Relaxed structures from a DFT study of Zn on Si's site next to interstitial F in Si (Fd-3m)

They can include metastable forms, forms that only their symmetry keeps from distorting, and reference structures, such as a clean host or a free molecule. Many lattices were held, and may come from another functional. Learned potentials proposed many of the starting structures, and made any amorphous part.

A supercell with the defect (1 F, 215 Si and 1 Zn atoms, net moment 1 μB), relaxed in HSE06:
217
Lattice="16.3327 0 0 0 0 16.3327 0 -16.3327 0" pbc="T T T"
Si 11.57 -15.657 0.675
Si 0.685 -15.65 0.686
Si 6.154 -15.644 0.702
Si 3.413 -12.916 0.694
Si 8.859 -12.927 0.683
Si 14.294 -12.937 0.672
Si 0.686 -10.206 0.68
Si 6.13 -10.203 0.686
Si 11.573 -10.211 0.678
Si 3.404 -7.479 0.686
Si 8.849 -7.485 0.682
Si 14.289 -7.499 0.682
Si 0.681 -4.766 0.683
Si 6.122 -4.763 0.683
Si 11.566 -4.769 0.677
Si 3.407 -2.042 0.686
Si 8.838 -2.045 0.683
Si 14.289 -2.044 0.682
Si 4.773 -14.287 2.045
Si 10.214 -14.293 2.04
Si 15.653 -14.29 2.042
Si 2.046 -11.56 2.048
Si 7.49 -11.568 2.042
Si 12.933 -11.574 2.034
Si 10.209 -8.85 2.039
Si 15.652 -8.853 2.034
Si 4.765 -8.843 2.045
Si 2.041 -6.122 2.046
Si 7.484 -6.125 2.042
Si 12.926 -6.133 2.034
Si 4.762 -3.404 2.047
Si 10.201 -3.409 2.034
Si 15.651 -3.406 2.041
Si 2.045 -0.681 2.044
Si 7.49 -0.683 2.049
Si 12.928 -0.682 2.04
Si 14.288 -15.652 3.4
Si 3.408 -15.649 3.4
Si 8.837 -15.649 3.391
Si 0.682 -12.925 3.399
Si 6.128 -12.925 3.407
Si 11.574 -12.932 3.399
Si 3.405 -10.201 3.409
Si 8.848 -10.207 3.403
Si 14.29 -10.205 3.39
Si 0.681 -7.499 3.39
Si 6.123 -7.483 3.406
Si 11.566 -7.488 3.401
Si 3.399 -4.76 3.41
Si 8.842 -4.764 3.404
Si 14.284 -4.771 3.391
Si 0.677 -2.041 3.401
Si 6.125 -2.043 3.403
Si 11.557 -2.045 3.389
Si 15.654 -11.552 4.746
Si 15.64 -6.151 4.737
Si 12.916 -3.411 4.746
Si 10.178 -0.687 4.733
Si 2.045 -14.288 4.757
Si 7.486 -14.289 4.763
Si 12.931 -14.29 4.763
Si 4.764 -11.566 4.767
Si 10.21 -11.573 4.759
Si 12.926 -8.854 4.757
Si 2.042 -8.841 4.768
Si 7.485 -8.846 4.763
Si 4.76 -6.121 4.767
Si 10.204 -6.127 4.762
Si 2.034 -3.397 4.769
Si 7.48 -3.404 4.767
Si 4.769 -0.676 4.759
Si 15.647 -0.683 4.758
Si 11.518 -15.653 6.073
Si 0.676 -15.645 6.109
Si 6.126 -15.65 6.125
Si 3.402 -12.93 6.125
Si 8.846 -12.928 6.122
Si 14.3 -12.905 6.102
Si 0.682 -10.206 6.123
Si 6.123 -10.204 6.125
Si 11.567 -10.212 6.121
Si 3.399 -7.478 6.129
Si 8.843 -7.486 6.124
Si 14.284 -7.494 6.12
Si 0.673 -4.801 6.087
Si 6.117 -4.761 6.128
Si 11.564 -4.766 6.122
Si 3.406 -2.032 6.122
Si 8.843 -2.044 6.123
Si 14.261 -2.039 6.1
Si 15.659 -14.258 7.449
Si 15.6 -3.464 7.424
Si 12.864 -0.667 7.419
Si 4.763 -14.291 7.487
Si 10.205 -14.291 7.48
Si 2.044 -11.566 7.486
Si 7.484 -11.567 7.481
Si 12.932 -11.569 7.483
Si 10.203 -8.853 7.48
Si 4.762 -8.84 7.484
Si 15.651 -8.848 7.483
Si 2.033 -6.117 7.492
Si 7.48 -6.122 7.484
Si 12.918 -6.138 7.481
Si 4.756 -3.394 7.493
Si 10.206 -3.404 7.486
Si 2.038 -0.66 7.478
Si 7.485 -0.68 7.485
Si 14.217 -15.594 8.686
Si 0.74 -2.186 8.681
Si 8.849 -15.654 8.845
Si 6.131 -12.929 8.846
Si 11.567 -12.929 8.845
Si 3.407 -10.202 8.847
Si 8.842 -10.207 8.844
Si 14.29 -10.207 8.846
Si 0.677 -7.487 8.848
Si 6.123 -7.482 8.846
Si 11.558 -7.497 8.844
Si 8.841 -4.767 8.845
Si 11.571 -2.049 8.846
Si 3.406 -15.643 8.865
Si 0.684 -12.92 8.853
Si 3.397 -4.755 8.858
Si 14.261 -4.783 8.855
Si 6.125 -2.038 8.851
Zn 15.112 -1.1 9.799
Si 7.492 -14.289 10.207
Si 12.935 -14.308 10.179
Si 2.157 -14.164 10.223
Si 10.206 -11.566 10.202
Si 15.656 -11.562 10.208
Si 4.812 -11.524 10.203
Si 2.044 -8.844 10.208
Si 7.488 -8.841 10.205
Si 12.928 -8.848 10.207
Si 10.173 -6.159 10.203
Si 4.764 -6.123 10.211
Si 15.646 -6.128 10.207
Si 12.859 -3.472 10.233
Si 2.023 -3.392 10.225
Si 7.486 -3.403 10.209
Si 4.772 -0.672 10.216
Si 10.209 -0.687 10.203
F 0.386 -0.176 10.727
Si 14.297 -12.943 11.545
Si 11.585 -15.669 11.557
Si 6.136 -15.646 11.575
Si 8.857 -12.932 11.567
Si 3.489 -12.846 11.597
Si 0.685 -10.204 11.571
Si 6.151 -10.187 11.576
Si 11.572 -10.214 11.566
Si 3.405 -7.485 11.572
Si 8.834 -7.501 11.573
Si 14.288 -7.488 11.571
Si 0.669 -4.77 11.575
Si 6.125 -4.762 11.571
Si 11.513 -4.821 11.57
Si 14.201 -2.191 11.634
Si 3.404 -2.02 11.579
Si 8.849 -2.044 11.569
Si 0.999 -15.421 11.803
Si 4.797 -14.275 12.946
Si 10.222 -14.302 12.92
Si 7.504 -11.563 12.931
Si 12.937 -11.583 12.918
Si 2.054 -11.548 12.94
Si 4.771 -8.842 12.933
Si 10.214 -8.849 12.928
Si 15.654 -8.846 12.931
Si 2.041 -6.125 12.931
Si 7.485 -6.126 12.931
Si 12.929 -6.126 12.932
Si 4.761 -3.4 12.929
Si 10.204 -3.41 12.932
Si 7.493 -0.681 12.932
Si 12.921 -0.712 12.928
Si 15.65 -14.27 12.955
Si 15.648 -3.433 12.96
Si 2.159 -0.664 13.063
Si 8.857 -15.654 14.29
Si 14.293 -15.678 14.281
Si 0.699 -12.916 14.307
Si 6.15 -12.917 14.304
Si 11.576 -12.937 14.284
Si 3.411 -10.194 14.303
Si 8.858 -10.206 14.294
Si 14.295 -10.217 14.283
Si 0.68 -7.486 14.294
Si 6.126 -7.482 14.296
Si 11.574 -7.491 14.29
Si 3.401 -4.762 14.291
Si 8.845 -4.767 14.293
Si 14.298 -4.784 14.316
Si 0.681 -2.036 14.299
Si 6.13 -2.042 14.292
Si 11.558 -2.045 14.302
Si 3.49 -15.621 14.379
Si 12.936 -14.303 15.64
Si 10.217 -11.573 15.649
Si 12.933 -8.857 15.647
Si 10.209 -6.129 15.648
Si 2.055 -14.28 15.675
Si 7.504 -14.289 15.657
Si 4.773 -11.563 15.656
Si 15.658 -11.564 15.658
Si 2.044 -8.839 15.658
Si 7.49 -8.845 15.653
Si 4.763 -6.122 15.654
Si 15.651 -6.141 15.668
Si 2.043 -3.402 15.655
Si 7.483 -3.408 15.653
Si 12.929 -3.406 15.653
Si 4.814 -0.685 15.699
Si 10.2 -0.686 15.661
Si 15.656 -0.68 15.661
